Nb3Cr5 (Cmmm)

Nb3Cr5 was built from V3Cr5 (Cmmm; itself a constructed crystal) by replacing V by Nb.

How was it computed?
PBEsol: plane-wave DFT (VASP), gave the structure
PET-OMat-S: machine-learned potential, relaxed for itself
r2SCAN: meta-GGA DFT (Quantum ESPRESSO), at the PBEsol geometry

Computing times, on virtual CPUs of a shared AMD EPYC server
Method | k-points | One run
PBEsol (VASP) | 8×8×9 | not given
MGGAC (VASP) | 8×8×9 | not given
r2SCAN (Quantum ESPRESSO) | 8×8×9 | 7.8 min on 16 CPUs
PET-OMat-S | n/a | under 1 s on 1 CPU
One run is the wall time to compute the 8-atom cell from scratch, at fixed geometry with those k-points, plus any analysis of its bands, orbitals and charges, which differs between methods.

The properties listed below are for a state with no moment on Cr. The density of states is a broadened average over interpolated bands, and can be 20% or more from the value at the Fermi level itself.

Where are the atoms?
data_Nb3Cr5
_symmetry_space_group_name_H-M 'Cmmm'
_symmetry_Int_Tables_number 65
_cell_length_a 6.018
_cell_length_b 8.526
_cell_length_c 4.226
_cell_angle_alpha 90
_cell_angle_beta 90
_cell_angle_gamma 90
loop_
_atom_site_label
_atom_site_fract_x
_atom_site_fract_y
_atom_site_fract_z
Nb1 0 0 0
Nb2 0 0.2539 0.5
Cr1 0 0.5 0
Cr2 0.25 0.25 0
Cr3 0.2569 0 0.5

What does the calculation predict?
Formation energy (eV/atom): PBEsol gives 0.090, PET-OMat-S gives 0.105
Volume per atom (Å³): PBEsol gives 13.55, PET-OMat-S gives 14.14
Bulk modulus (GPa): PET-OMat-S gives 199
Density of states at E_F (states/eV per atom): PBEsol gives 0.68, r2SCAN gives 0.62

It has no band gap in PBEsol, and the states at the Fermi level are mainly Cr d.

What is known of its stability?
At 0 K, PET-OMat-S finds no imaginary vibration in a supercell of 64 atoms. In PBEsol it is unstable against its elements.